Relaxed structures from a DFT study of Sn on Ta's site at the 1/2⟨111⟩ screw dislocation in Ta (Im-3m)

They can include metastable forms and reference structures, such as a clean host or a free molecule. Learned potentials proposed many of the starting structures, and made any amorphous part.

The defect in the dipole's cell (SnTa404), relaxed in PBEsol with the first 222 atoms held:
405
Lattice="20.1175 -20.9409 1.3583 20.1175 20.9409 -1.3583 0 0 8.5265" pbc="T T T"
Ta 20.804 17.443 -1.094
Ta 27.516 10.471 -0.531
Ta 15.443 8.143 -0.408
Ta 23.479 8.151 -0.363
Ta 15.443 12.799 -0.393
Ta 23.48 12.792 -0.355
Ta 19.458 5.823 -0.274
Ta 19.456 10.471 -0.34
Ta 23.482 3.508 -0.218
Ta 19.46 15.12 -0.248
Ta 19.476 1.164 -0.065
Ta 19.476 19.778 -0.01
Ta 10.098 3.543 0.249
Ta 4.705 -1.177 0.336
Ta 30.21 1.193 0.26
Ta 30.211 5.833 0.265
Ta 36.921 -1.159 0.41
Ta 11.452 -3.509 0.509
Ta 14.115 5.815 0.529
Ta 26.17 8.152 0.489
Ta 14.104 10.471 0.475
Ta 26.17 12.791 0.496
Ta 26.166 3.521 0.641
Ta 18.118 8.146 0.607
Ta 22.138 10.472 0.596
Ta 18.118 12.797 0.62
Ta 8.746 1.156 0.714
Ta 32.955 1.214 0.72
Ta 22.137 5.828 0.661
Ta 22.138 15.115 0.682
Ta 31.557 -5.825 0.795
Ta 18.129 3.491 0.756
Ta 18.13 17.451 0.797
Ta 7.401 -5.836 0.891
Ta 14.124 1.143 0.868
Ta 22.152 1.173 0.875
Ta 3.366 -3.504 1.169
Ta 35.57 -3.484 1.158
Ta 7.351 -1.213 1.179
Ta 31.56 -1.156 1.185
Ta 28.863 8.154 1.301
Ta 28.854 3.51 1.389
Ta 12.771 8.145 1.365
Ta 12.771 12.797 1.38
Ta 12.771 3.489 1.484
Ta 24.823 5.833 1.543
Ta 16.779 10.472 1.513
Ta 24.824 10.471 1.48
Ta 10.095 -5.832 1.634
Ta 30.208 -3.543 1.65
Ta 10.096 -1.192 1.639
Ta 16.785 5.818 1.579
Ta 20.797 8.15 1.568
Ta 20.796 12.794 1.581
Ta 16.786 15.125 1.607
Ta 24.825 15.109 1.56
Ta 20.803 3.499 1.711
Ta 20.804 17.443 1.748
Ta 16.803 1.158 1.829
Ta 24.821 1.179 1.782
Ta 34.231 -5.815 1.916
Ta 6.049 -3.521 2.023
Ta 31.567 3.509 1.977
Ta 12.84 -1.213 2.105
Ta 28.862 -1.151 2.151
Ta 11.442 5.825 2.249
Ta 2.035 -1.172 2.281
Ta 34.24 -1.143 2.297
Ta 27.516 10.471 2.311
Ta 27.517 5.838 2.362
Ta 15.443 8.143 2.435
Ta 15.443 12.799 2.449
Ta 23.479 8.151 2.48
Ta 19.456 10.471 2.502
Ta 23.48 12.792 2.488
Ta 11.444 1.152 2.59
Ta 27.466 1.213 2.636
Ta 15.453 3.483 2.594
Ta 23.482 3.508 2.624
Ta 19.458 5.823 2.568
Ta 19.46 15.12 2.594
Ta 8.746 -8.153 2.663
Ta 8.739 -3.509 2.764
Ta 19.476 1.164 2.777
Ta 19.476 19.778 2.833
Ta 32.885 -3.49 2.888
Ta 30.21 1.193 3.102
Ta 10.098 3.543 3.091
Ta 30.211 5.833 3.107
Ta 4.705 -1.177 3.178
Ta 36.921 -1.159 3.252
Ta 26.17 8.152 3.331
Ta 14.104 10.471 3.317
Ta 26.17 12.791 3.339
Ta 11.452 -3.509 3.352
Ta 14.115 5.815 3.371
Ta 18.118 8.146 3.449
Ta 22.138 10.472 3.438
Ta 26.166 3.521 3.483
Ta 22.137 5.828 3.503
Ta 18.118 12.796 3.462
Ta 22.138 15.115 3.524
Ta 31.557 -5.825 3.637
Ta 8.746 1.156 3.556
Ta 32.955 1.214 3.562
Ta 18.129 3.491 3.598
Ta 18.13 17.451 3.639
Ta 7.401 -5.836 3.733
Ta 14.124 1.143 3.71
Ta 22.152 1.173 3.717
Ta 3.366 -3.504 4.011
Ta 35.569 -3.484 4
Ta 7.351 -1.213 4.021
Ta 31.56 -1.156 4.027
Ta 28.863 8.154 4.143
Ta 28.854 3.51 4.232
Ta 12.771 8.145 4.207
Ta 12.771 12.797 4.222
Ta 12.771 3.489 4.326
Ta 24.824 10.471 4.322
Ta 16.785 5.818 4.422
Ta 24.823 5.833 4.386
Ta 20.797 8.15 4.41
Ta 16.779 10.472 4.355
Ta 20.796 12.794 4.423
Ta 16.786 15.125 4.449
Ta 24.825 15.109 4.402
Ta 10.095 -5.832 4.476
Ta 30.208 -3.543 4.492
Ta 10.096 -1.192 4.481
Ta 24.821 1.179 4.624
Ta 20.803 3.499 4.553
Ta 20.804 17.443 4.59
Ta 16.803 1.158 4.671
Ta 34.231 -5.815 4.759
Ta 31.567 3.509 4.819
Ta 6.049 -3.521 4.865
Ta 12.84 -1.213 4.947
Ta 28.862 -1.152 4.993
Ta 2.035 -1.172 5.123
Ta 34.24 -1.143 5.139
Ta 11.441 5.825 5.091
Ta 27.517 5.837 5.204
Ta 27.516 10.471 5.153
Ta 15.443 8.143 5.277
Ta 23.479 8.151 5.322
Ta 19.456 10.471 5.344
Ta 15.443 12.799 5.292
Ta 23.48 12.792 5.33
Ta 11.444 1.152 5.432
Ta 15.453 3.483 5.436
Ta 19.458 5.823 5.41
Ta 19.46 15.12 5.436
Ta 8.746 -8.153 5.505
Ta 27.466 1.213 5.478
Ta 23.482 3.508 5.466
Ta 8.739 -3.509 5.606
Ta 19.476 1.164 5.619
Ta 32.885 -3.489 5.73
Ta 19.476 19.778 5.675
Ta 30.21 1.193 5.944
Ta 10.098 3.543 5.934
Ta 30.211 5.833 5.949
Ta 4.705 -1.177 6.02
Ta 36.921 -1.159 6.094
Ta 11.452 -3.509 6.194
Ta 14.115 5.815 6.213
Ta 26.17 8.152 6.173
Ta 14.104 10.471 6.159
Ta 26.17 12.791 6.181
Ta 26.166 3.521 6.325
Ta 22.137 5.828 6.345
Ta 18.118 8.146 6.291
Ta 22.138 10.472 6.28
Ta 18.118 12.796 6.304
Ta 8.746 1.156 6.398
Ta 32.955 1.214 6.405
Ta 18.129 3.491 6.441
Ta 22.138 15.115 6.365
Ta 31.557 -5.825 6.479
Ta 18.13 17.451 6.481
Ta 7.401 -5.836 6.575
Ta 14.124 1.143 6.553
Ta 22.152 1.173 6.559
Ta 35.569 -3.484 6.842
Ta 3.366 -3.504 6.854
Ta 7.351 -1.213 6.863
Ta 31.56 -1.156 6.869
Ta 12.771 8.145 7.049
Ta 28.863 8.154 6.985
Ta 28.854 3.51 7.073
Ta 12.771 12.797 7.063
Ta 12.771 3.489 7.168
Ta 24.823 5.833 7.227
Ta 16.779 10.472 7.197
Ta 24.824 10.471 7.163
Ta 24.825 15.109 7.244
Ta 10.095 -5.832 7.318
Ta 30.208 -3.543 7.334
Ta 10.096 -1.192 7.323
Ta 16.785 5.818 7.263
Ta 20.797 8.15 7.252
Ta 20.796 12.794 7.264
Ta 16.786 15.125 7.291
Ta 20.803 3.499 7.395
Ta 16.803 1.158 7.513
Ta 24.821 1.179 7.466
Ta 34.231 -5.815 7.6
Ta 6.049 -3.521 7.707
Ta 31.567 3.509 7.661
Ta 12.839 -1.213 7.789
Ta 28.862 -1.152 7.835
Ta 11.442 5.825 7.933
Ta 2.035 -1.172 7.965
Ta 34.24 -1.143 7.981
Ta 27.517 5.838 8.046
Ta 8.746 -8.153 8.347
Ta 11.444 1.152 8.274
Ta 27.466 1.213 8.32
Ta 15.453 3.483 8.277
Ta 8.739 -3.509 8.448
Ta 32.885 -3.489 8.572
Ta 11.432 10.471 -0.601
Ta 34.256 3.52 -0.124
Ta 6.076 5.819 -0.016
Ta 15.483 -1.177 0.118
Ta 10.096 8.146 0.264
Ta 27.536 -3.487 0.415
Ta 27.53 -8.144 0.534
Ta 11.441 -8.152 0.597
Ta 4.737 3.484 0.741
Ta 18.154 -1.17 1.026
Ta 26.183 -1.14 1.03
Ta 32.904 5.836 1.007
Ta 22.174 -3.494 1.144
Ta 8.75 5.824 1.103
Ta 18.161 -15.124 1.216
Ta 18.163 -5.818 1.237
Ta 22.184 -12.795 1.266
Ta 18.167 -10.471 1.292
Ta 22.185 -8.146 1.279
Ta 14.14 -3.519 1.258
Ta 14.138 -12.793 1.4
Ta 26.212 -10.47 1.423
Ta 14.138 -8.148 1.408
Ta 26.193 -5.818 1.369
Ta 3.385 1.157 1.488
Ta 10.091 -10.47 1.629
Ta 30.214 -8.145 1.637
Ta 35.601 1.179 1.564
Ta 20.83 -19.776 1.908
Ta 7.423 3.488 1.854
Ta 20.829 -1.164 1.963
Ta 16.822 -17.438 2.089
Ta 16.823 -3.505 2.12
Ta 24.853 -3.482 2.147
Ta 31.556 8.154 2.077
Ta 20.844 -15.115 2.151
Ta 20.847 -10.471 2.197
Ta 20.847 -5.826 2.178
Ta 11.43 10.471 2.242
Ta 16.829 -12.788 2.256
Ta 24.858 -12.793 2.297
Ta 16.83 -8.154 2.266
Ta 24.858 -8.147 2.311
Ta 12.788 -10.47 2.426
Ta 12.788 -5.837 2.378
Ta 6.066 1.143 2.443
Ta 28.877 -10.471 2.501
Ta 28.865 -5.824 2.491
Ta 38.271 1.17 2.46
Ta 34.255 3.52 2.719
Ta 6.082 5.814 2.827
Ta 23.503 -1.154 2.911
Ta 19.501 -17.443 2.995
Ta 19.502 -3.497 3.031
Ta 15.486 -1.179 2.961
Ta 23.534 -15.15 3.122
Ta 23.536 -5.791 3.149
Ta 10.097 8.145 3.106
Ta 15.479 -15.109 3.18
Ta 19.502 -12.8 3.16
Ta 23.527 -10.471 3.234
Ta 19.503 -8.143 3.173
Ta 15.481 -5.831 3.198
Ta 15.451 -10.47 3.252
Ta 27.537 -3.487 3.257
Ta 27.537 -12.797 3.363
Ta 11.439 -8.153 3.44
Ta 27.536 -8.144 3.377
Ta 4.737 3.486 3.588
Ta 32.903 5.836 3.85
Ta 22.172 -17.455 3.947
Ta 18.155 -1.17 3.867
Ta 26.182 -1.141 3.871
Ta 8.752 5.824 3.947
Ta 22.174 -3.486 3.988
Ta 18.17 -15.108 4.062
Ta 22.223 -12.862 4.09
Ta 18.096 -10.47 4.116
Ta 22.224 -8.078 4.103
Ta 18.171 -5.833 4.084
Ta 14.14 -3.519 4.101
Ta 14.132 -12.793 4.245
Ta 26.197 -5.813 4.213
Ta 26.194 -10.471 4.268
Ta 14.131 -8.147 4.253
Ta 3.386 1.157 4.33
Ta 35.6 1.176 4.406
Ta 10.092 -10.47 4.47
Ta 30.214 -8.144 4.479
Ta 7.423 3.489 4.696
Ta 20.83 -19.779 4.75
Ta 20.829 -1.162 4.806
Ta 16.822 -17.437 4.926
Ta 31.558 8.153 4.919
Ta 20.845 -15.126 4.989
Ta 20.846 -5.815 5.016
Ta 16.824 -3.506 4.957
Ta 24.854 -3.483 4.994
Ta 16.82 -12.793 5.095
Ta 24.87 -12.803 5.135
Sn 20.861 -10.471 5.08
Ta 16.821 -8.148 5.104
Ta 24.869 -8.139 5.149
Ta 11.431 10.471 5.084
Ta 12.787 -5.835 5.221
Ta 12.789 -10.47 5.275
Ta 28.875 -10.471 5.338
Ta 28.867 -5.824 5.335
Ta 6.065 1.143 5.286
Ta 38.27 1.169 5.302
Ta 34.255 3.519 5.56
Ta 6.077 5.814 5.667
Ta 19.503 -17.448 5.835
Ta 15.484 -1.177 5.803
Ta 23.503 -1.155 5.753
Ta 19.504 -3.493 5.872
Ta 10.097 8.144 5.947
Ta 15.475 -15.108 6.02
Ta 23.516 -15.119 5.975
Ta 19.471 -12.857 6.029
Ta 19.472 -8.086 6.043
Ta 15.477 -5.833 6.038
Ta 23.517 -5.823 6.002
Ta 15.488 -10.47 6.099
Ta 23.603 -10.472 6.105
Ta 27.537 -3.488 6.099
Ta 27.539 -12.801 6.203
Ta 27.538 -8.14 6.217
Ta 11.441 -8.152 6.282
Ta 4.738 3.484 6.424
Ta 18.153 -1.169 6.709
Ta 26.182 -1.143 6.715
Ta 32.904 5.836 6.693
Ta 22.176 -17.452 6.787
Ta 22.177 -3.487 6.828
Ta 8.749 5.825 6.79
Ta 18.153 -15.141 6.912
Ta 18.154 -5.801 6.934
Ta 14.139 -3.518 6.943
Ta 22.189 -12.8 6.96
Ta 18.16 -10.471 6.985
Ta 22.19 -8.14 6.974
Ta 14.133 -12.79 7.085
Ta 26.232 -10.47 7.122
Ta 14.133 -8.151 7.093
Ta 26.193 -5.813 7.054
Ta 3.386 1.158 7.172
Ta 35.6 1.175 7.248
Ta 10.096 -10.47 7.312
Ta 30.214 -8.144 7.32
Ta 7.422 3.489 7.538
Ta 20.83 -19.778 7.594
Ta 20.829 -1.163 7.65
Ta 16.821 -17.438 7.774
Ta 20.847 -15.113 7.827
Ta 16.822 -3.505 7.805
Ta 24.855 -3.481 7.831
Ta 31.558 8.153 7.761
Ta 16.829 -12.789 7.932
Ta 16.83 -8.154 7.941
Ta 20.848 -5.828 7.854
Ta 24.858 -12.796 7.972
Ta 20.848 -10.47 7.964
Ta 24.858 -8.144 7.987
Ta 12.787 -10.47 8.112
Ta 12.788 -5.837 8.064
Ta 6.066 1.142 8.128
Ta 38.271 1.17 8.145
Ta 28.876 -10.471 8.184
Ta 28.865 -5.824 8.178
Ta 23.503 -1.156 8.595
Ta 19.505 -17.442 8.679
Ta 19.507 -3.499 8.716
Ta 23.526 -15.132 8.821
Ta 23.526 -5.808 8.848
Ta 15.481 -15.104 8.865
Ta 19.508 -12.79 8.854
Ta 15.469 -10.471 8.947
Ta 23.524 -10.47 8.927
Ta 19.508 -8.151 8.867
Ta 15.483 -5.837 8.883
Ta 27.53 -12.797 9.047
Ta 22.173 -17.445 9.629

The defect in the perfect supercell (SnTa215), relaxed in PBEsol with the first 36 atoms held:
216
Lattice="21.4369 0 -0.9474 12.0583 20.8855 0 0 0 8.5265" pbc="T T T"
Ta 8.039 9.283 0
Ta 12.058 11.603 0
Ta 24.117 13.924 0
Ta 20.097 16.244 0
Ta 10.719 9.283 0.947
Ta 6.699 11.603 0.947
Ta 18.757 13.924 0.947
Ta 22.777 16.244 0.947
Ta 9.379 6.962 1.895
Ta 9.379 11.603 1.895
Ta 21.437 13.924 1.895
Ta 21.437 18.565 1.895
Ta 8.039 9.283 2.842
Ta 12.058 11.603 2.842
Ta 24.117 13.924 2.842
Ta 20.097 16.244 2.842
Ta 10.719 9.283 3.79
Ta 6.699 11.603 3.79
Ta 18.757 13.924 3.79
Ta 22.777 16.244 3.79
Ta 9.379 6.962 4.737
Ta 9.379 11.603 4.737
Ta 21.437 13.924 4.737
Ta 21.437 18.565 4.737
Ta 8.039 9.283 5.684
Ta 12.058 11.603 5.684
Ta 24.117 13.924 5.684
Ta 20.097 16.244 5.684
Ta 10.719 9.283 6.632
Ta 6.699 11.603 6.632
Ta 18.757 13.924 6.632
Ta 22.777 16.244 6.632
Ta 9.379 6.962 7.579
Ta 9.379 11.603 7.579
Ta 21.437 13.924 7.579
Ta 21.437 18.565 7.579
Ta 8.041 0 0
Ta 16.07 -0.002 0
Ta 4.013 2.319 0
Ta 12.06 2.321 0.005
Sn 20.097 2.32 0
Ta 8.04 4.642 -0.001
Ta 16.069 4.646 -0.001
Ta 4.025 6.963 0
Ta 12.055 6.964 0
Ta 20.098 6.968 0
Ta 16.078 9.284 -0.004
Ta 24.118 9.284 0.004
Ta 20.098 11.603 -0.001
Ta 8.039 13.921 0.001
Ta 16.078 13.922 -0.002
Ta 12.057 16.24 0.001
Ta 28.135 16.243 -0.004
Ta 16.083 18.564 -0.001
Ta 24.116 18.564 0
Ta 10.717 0 0.948
Ta 6.697 2.32 0.942
Ta 14.744 2.322 0.947
Ta 2.688 4.644 0.948
Ta 10.716 4.641 0.948
Ta 6.7 6.963 0.947
Ta 14.733 6.963 0.948
Ta 22.774 6.955 0.944
Ta 18.759 9.287 0.946
Ta 14.737 11.604 0.949
Ta 22.777 11.606 0.946
Ta 10.717 13.924 0.948
Ta 26.795 13.922 0.949
Ta 10.719 18.559 0.947
Ta 18.761 18.563 0.947
Ta 26.791 18.564 0.947
Ta 14.747 20.881 0.948
Ta 18.717 4.702 0.976
Ta 14.737 16.243 0.951
Ta 30.771 20.821 0.983
Ta 13.396 -0.001 1.895
Ta 1.415 2.316 1.92
Ta 9.379 2.321 1.895
Ta 17.41 2.32 1.898
Ta 5.363 4.645 1.893
Ta 13.395 4.644 1.894
Ta 21.44 4.644 1.887
Ta 17.405 6.987 1.905
Ta 5.361 9.284 1.895
Ta 13.396 9.286 1.894
Ta 21.438 9.283 1.892
Ta 17.416 11.605 1.893
Ta 25.456 11.603 1.894
Ta 13.397 13.922 1.895
Ta 9.378 16.24 1.896
Ta 17.419 16.242 1.895
Ta 25.454 16.241 1.894
Ta 29.46 18.54 1.908
Ta 13.394 18.571 1.891
Ta 17.422 20.88 1.893
Ta 8.043 -0.002 2.842
Ta 16.08 0.002 2.839
Ta 12.056 2.321 2.84
Ta 8.041 4.642 2.842
Ta 16.081 4.639 2.839
Ta 24.112 4.64 2.838
Ta 4.021 6.963 2.841
Ta 12.058 6.964 2.843
Ta 20.099 6.957 2.838
Ta 16.077 9.283 2.843
Ta 24.118 9.284 2.841
Ta 20.097 11.603 2.842
Ta 8.037 13.921 2.842
Ta 16.077 13.926 2.841
Ta 12.057 16.243 2.841
Ta 28.135 16.244 2.844
Ta 16.079 18.563 2.839
Ta 24.116 18.564 2.843
Ta 32.154 18.57 2.841
Ta 12.058 20.879 2.84
Ta 4.049 2.32 2.85
Ta 20.096 2.322 2.884
Ta 2.674 0 3.784
Ta 10.717 0 3.789
Ta 18.755 0.002 3.804
Ta 6.701 2.32 3.792
Ta 14.728 2.32 3.794
Ta 10.716 4.642 3.788
Ta 18.758 4.641 3.801
Ta 6.699 6.963 3.791
Ta 14.736 6.958 3.791
Ta 22.784 6.973 3.79
Ta 18.761 9.281 3.789
Ta 14.737 11.607 3.791
Ta 22.777 11.605 3.789
Ta 10.718 13.924 3.79
Ta 26.796 13.923 3.789
Ta 14.739 16.244 3.788
Ta 18.758 18.563 3.791
Ta 26.794 18.568 3.792
Ta 13.402 -0.001 4.737
Ta 1.34 2.318 4.745
Ta 9.379 2.321 4.737
Ta 17.418 2.323 4.728
Ta 5.355 4.643 4.737
Ta 13.401 4.644 4.736
Ta 21.439 4.64 4.722
Ta 17.414 6.972 4.733
Ta 5.361 9.284 4.736
Ta 13.396 9.285 4.738
Ta 21.436 9.281 4.734
Ta 17.418 11.602 4.737
Ta 25.457 11.604 4.737
Ta 13.398 13.925 4.737
Ta 9.38 16.245 4.74
Ta 17.419 16.242 4.736
Ta 25.455 16.243 4.738
Ta 13.402 18.555 4.74
Ta 29.469 18.554 4.736
Ta 17.415 20.883 4.737
Ta 20.098 2.319 5.642
Ta -0.001 0 5.672
Ta 8.041 -0.001 5.685
Ta 16.083 0.002 5.689
Ta 4.029 2.322 5.679
Ta 12.056 2.322 5.682
Ta 8.04 4.642 5.685
Ta 16.084 4.642 5.689
Ta 4.022 6.959 5.682
Ta 12.058 6.963 5.683
Ta 20.099 6.957 5.686
Ta 16.077 9.283 5.686
Ta 24.118 9.283 5.682
Ta 20.098 11.603 5.684
Ta 8.039 13.922 5.685
Ta 16.079 13.92 5.683
Ta 12.055 16.246 5.685
Ta 28.135 16.243 5.686
Ta 16.079 18.569 5.683
Ta 24.116 18.564 5.683
Ta 32.153 18.57 5.688
Ta 2.677 0.003 6.634
Ta 10.716 -0.001 6.632
Ta 6.702 2.32 6.634
Ta 14.708 2.322 6.623
Ta 2.677 4.64 6.635
Ta 10.715 4.643 6.632
Ta 18.758 4.648 6.633
Ta 6.7 6.963 6.631
Ta 14.737 6.964 6.634
Ta 22.792 6.987 6.618
Ta 18.759 9.284 6.633
Ta 14.739 11.601 6.632
Ta 22.779 11.607 6.632
Ta 10.719 13.924 6.631
Ta 26.796 13.925 6.633
Ta 14.739 16.244 6.63
Ta 18.758 18.563 6.63
Ta 26.795 18.564 6.633
Ta 30.813 20.882 6.639
Ta 21.482 4.705 7.543
Ta 1.348 2.321 7.575
Ta 9.378 2.321 7.579
Ta 17.342 2.325 7.553
Ta 5.361 4.643 7.579
Ta 13.393 4.647 7.581
Ta 17.422 6.956 7.583
Ta 5.361 9.286 7.58
Ta 13.397 9.284 7.578
Ta 21.437 9.287 7.578
Ta 17.418 11.605 7.579
Ta 25.458 11.605 7.577
Ta 13.4 13.921 7.581
Ta 9.377 16.244 7.582
Ta 17.42 16.241 7.58
Ta 25.455 16.243 7.579
Ta 13.411 18.54 7.568
Ta 29.479 18.572 7.582
Ta 17.421 20.883 7.579
Ta 25.453 20.882 7.58
Ta 12.098 20.824 8.497
